Relaxed structures from a DFT study of HfCp(NH) adsorbed on Hf/N-terminated HfN(100)

They can include metastable forms and reference structures, such as a clean host or a free molecule. Learned potentials proposed many of the starting structures, and made any amorphous part.

A slab (C5H6Hf41N41), relaxed in rev-vdW-DF2 with the first 40 atoms held:
93
Lattice="10.1277 0 0 0 10.1277 0 0 0 25" pbc="T T F"
N 0.01 0 6
Hf 5.074 0 6
N 3.048 1.013 6
Hf 8.112 1.013 6
Hf 1.023 2.026 6
N 6.087 2.026 6
Hf 4.061 3.038 6
N 9.125 3.038 6
N 2.035 4.051 6
Hf 7.099 4.051 6
Hf 0.01 5.064 6
N 5.074 5.064 6
Hf 3.048 6.077 6
N 8.112 6.077 6
N 1.023 7.089 6
Hf 6.087 7.089 6
N 4.061 8.102 6
Hf 9.125 8.102 6
Hf 2.035 9.115 6
N 7.099 9.115 6
Hf 0.01 0 8.265
N 5.074 0 8.265
Hf 3.048 1.013 8.265
N 8.112 1.013 8.265
N 1.023 2.026 8.265
Hf 6.087 2.026 8.265
N 4.061 3.038 8.265
Hf 9.125 3.038 8.265
Hf 2.035 4.051 8.265
N 7.099 4.051 8.265
N 0.01 5.064 8.265
Hf 5.074 5.064 8.265
N 3.048 6.077 8.265
Hf 8.112 6.077 8.265
Hf 1.023 7.089 8.265
N 6.087 7.089 8.265
Hf 4.061 8.102 8.265
N 9.125 8.102 8.265
N 2.035 9.115 8.265
Hf 7.099 9.115 8.265
Hf 8.124 1 10.524
Hf 1.035 1.994 10.516
Hf 4.047 3.014 10.52
Hf 7.098 4.049 10.51
Hf 0.018 5.076 10.532
Hf 3.043 6.1 10.528
Hf 6.07 7.097 10.524
Hf 9.149 8.111 10.528
Hf 5.04 10.121 10.518
N 3.049 1.016 10.572
N 6.086 2.018 10.56
N 9.131 3.039 10.56
N 2.035 4.046 10.553
N 5.069 5.055 10.556
N 8.107 6.079 10.551
N 1.029 7.101 10.557
N 4.055 8.108 10.566
Hf 2.041 9.125 10.629
N 7.093 9.113 10.561
N 0.017 10.125 10.564
Hf 6.105 2.024 12.703
Hf 9.116 3.054 12.704
Hf 2.033 4.051 12.692
Hf 5.078 5.044 12.701
Hf 8.092 6.074 12.699
Hf 7.098 9.11 12.704
N 5.102 0.002 12.767
Hf 10.058 0.03 12.804
N 1.002 2.05 12.764
N 4.07 3.051 12.834
N 7.095 4.049 12.842
N 10.126 5.038 12.843
N 3.058 6.047 12.818
Hf 0.992 7.03 12.774
Hf 4.126 8.05 12.806
N 9.102 8.087 12.815
N 2.04 9.129 12.838
N 8.094 1.02 12.864
N 6.1 7.079 12.865
Hf 3.076 1.064 12.957
Hf 2.019 9.115 14.949
N 2.927 0.772 15.04
H 0.542 6.103 15.012
C 0.925 6.933 15.622
H 3.252 1.41 15.769
H 9.216 8.191 15.942
H 3.026 6.274 16.08
C 0.122 7.97 16.196
C 2.204 6.959 16.267
C 2.177 7.995 17.231
C 0.899 8.618 17.185
H 0.58 9.466 17.787
H 3.006 8.283 17.875

A slab (C5H6Hf41N41), relaxed in rev-vdW-DF2 with the first 40 atoms held:
93
Lattice="10.1277 0 0 0 10.1277 0 0 0 25" pbc="T T F"
N 0.01 0 6
Hf 5.074 0 6
N 3.048 1.013 6
Hf 8.112 1.013 6
Hf 1.023 2.026 6
N 6.087 2.026 6
Hf 4.061 3.038 6
N 9.125 3.038 6
N 2.035 4.051 6
Hf 7.099 4.051 6
Hf 0.01 5.064 6
N 5.074 5.064 6
Hf 3.048 6.077 6
N 8.112 6.077 6
N 1.023 7.089 6
Hf 6.087 7.089 6
N 4.061 8.102 6
Hf 9.125 8.102 6
Hf 2.035 9.115 6
N 7.099 9.115 6
Hf 0.01 0 8.265
N 5.074 0 8.265
Hf 3.048 1.013 8.265
N 8.112 1.013 8.265
N 1.023 2.026 8.265
Hf 6.087 2.026 8.265
N 4.061 3.038 8.265
Hf 9.125 3.038 8.265
Hf 2.035 4.051 8.265
N 7.099 4.051 8.265
N 0.01 5.064 8.265
Hf 5.074 5.064 8.265
N 3.048 6.077 8.265
Hf 8.112 6.077 8.265
Hf 1.023 7.089 8.265
N 6.087 7.089 8.265
Hf 4.061 8.102 8.265
N 9.125 8.102 8.265
N 2.035 9.115 8.265
Hf 7.099 9.115 8.265
Hf 8.12 1.025 10.532
Hf 1.017 2.049 10.528
Hf 4.045 3.046 10.524
Hf 7.123 4.06 10.528
Hf 3.015 6.07 10.518
Hf 6.099 7.076 10.524
Hf 9.137 8.07 10.517
Hf 2.022 9.091 10.52
Hf 5.073 10.126 10.51
N 3.043 1.004 10.555
N 6.082 2.028 10.55
N 9.132 3.05 10.557
N 2.03 4.056 10.564
Hf 0.016 5.074 10.629
N 5.068 5.061 10.561
N 8.12 6.073 10.565
N 1.024 7.092 10.572
N 4.061 8.095 10.56
N 7.106 9.116 10.56
N 0.01 10.123 10.553
Hf 0.008 -0.001 12.692
Hf 3.053 0.992 12.701
Hf 6.067 2.022 12.698
Hf 5.074 5.058 12.705
Hf 4.08 8.1 12.703
Hf 7.09 9.13 12.704
N 8.101 0.987 12.843
N 1.032 1.996 12.816
Hf 9.093 2.979 12.774
Hf 2.103 3.998 12.805
N 7.076 4.036 12.816
N 0.016 5.077 12.838
N 3.077 6.078 12.766
Hf 8.034 6.104 12.805
N 9.104 8.126 12.765
N 2.045 9.127 12.834
N 5.069 10.125 12.842
N 4.075 3.027 12.865
N 6.069 7.096 12.864
Hf 1.052 7.141 12.957
Hf 0.009 5.055 14.949
H 8.584 2.08 15.01
N 0.902 6.848 15.04
C 9.021 2.883 15.62
H 1.215 7.491 15.769
H 0.991 2.151 15.965
H 7.24 4.186 16.055
C 0.199 2.853 16.208
C 8.277 3.932 16.253
C 0.25 3.868 17.193
C 9.118 4.529 17.223
H 1.117 4.116 17.802
H 8.853 5.369 17.861

A slab (C5H6Hf41N41), relaxed in rev-vdW-DF2 with the first 40 atoms held:
93
Lattice="10.1277 0 0 0 10.1277 0 0 0 25" pbc="T T F"
N 0.01 0 6
Hf 5.074 0 6
N 3.048 1.013 6
Hf 8.112 1.013 6
Hf 1.023 2.026 6
N 6.087 2.026 6
Hf 4.061 3.038 6
N 9.125 3.038 6
N 2.035 4.051 6
Hf 7.099 4.051 6
Hf 0.01 5.064 6
N 5.074 5.064 6
Hf 3.048 6.077 6
N 8.112 6.077 6
N 1.023 7.089 6
Hf 6.087 7.089 6
N 4.061 8.102 6
Hf 9.125 8.102 6
Hf 2.035 9.115 6
N 7.099 9.115 6
Hf 0.01 0 8.265
N 5.074 0 8.265
Hf 3.048 1.013 8.265
N 8.112 1.013 8.265
N 1.023 2.026 8.265
Hf 6.087 2.026 8.265
N 4.061 3.038 8.265
Hf 9.125 3.038 8.265
Hf 2.035 4.051 8.265
N 7.099 4.051 8.265
N 0.01 5.064 8.265
Hf 5.074 5.064 8.265
N 3.048 6.077 8.265
Hf 8.112 6.077 8.265
Hf 1.023 7.089 8.265
N 6.087 7.089 8.265
Hf 4.061 8.102 8.265
N 9.125 8.102 8.265
N 2.035 9.115 8.265
Hf 7.099 9.115 8.265
Hf 8.124 1.005 10.532
Hf 1.032 2.002 10.528
Hf 4.048 3.026 10.524
Hf 7.098 4.052 10.51
Hf 0.018 5.08 10.524
Hf 3.042 6.11 10.518
Hf 6.063 7.103 10.52
Hf 9.149 8.108 10.528
Hf 5.042 10.115 10.516
N 3.045 1.006 10.565
N 6.088 2.019 10.56
N 9.128 3.043 10.551
N 2.034 4.057 10.561
N 5.067 5.064 10.56
N 8.104 6.082 10.555
N 1.028 7.095 10.565
N 4.064 8.101 10.572
Hf 2.046 9.109 10.629
N 7.095 9.115 10.553
N 0.022 10.121 10.557
Hf 6.102 2.035 12.704
Hf 9.122 3.058 12.699
Hf 2.03 4.051 12.704
Hf 5.072 5.045 12.703
Hf 8.092 6.072 12.701
Hf 7.1 9.117 12.692
N 5.098 0.021 12.765
Hf 10.079 0.031 12.774
N 8.087 1.024 12.844
Hf 3.078 1.091 12.805
N 1.008 2.049 12.816
N 7.098 4.056 12.842
N 3.05 6.048 12.766
Hf 0.971 7.023 12.806
N 6.099 7.08 12.834
N 9.096 8.093 12.817
N 2.05 9.11 12.838
N 4.068 3.056 12.864
N -0.001 5.05 12.866
Hf 4.113 8.073 12.956
Hf 2.033 9.124 14.949
H 9.171 0.514 15.017
N 3.822 8.222 15.04
C 9.988 0.105 15.627
H 4.461 7.902 15.769
H 1.146 1.914 15.996
H 9.292 8.133 16.035
C 0.908 0.878 16.225
C 9.987 8.941 16.246
C 1.533 0.07 17.205
C 0.889 8.929 17.218
H 2.38 0.363 17.821
H 1.158 8.083 17.845
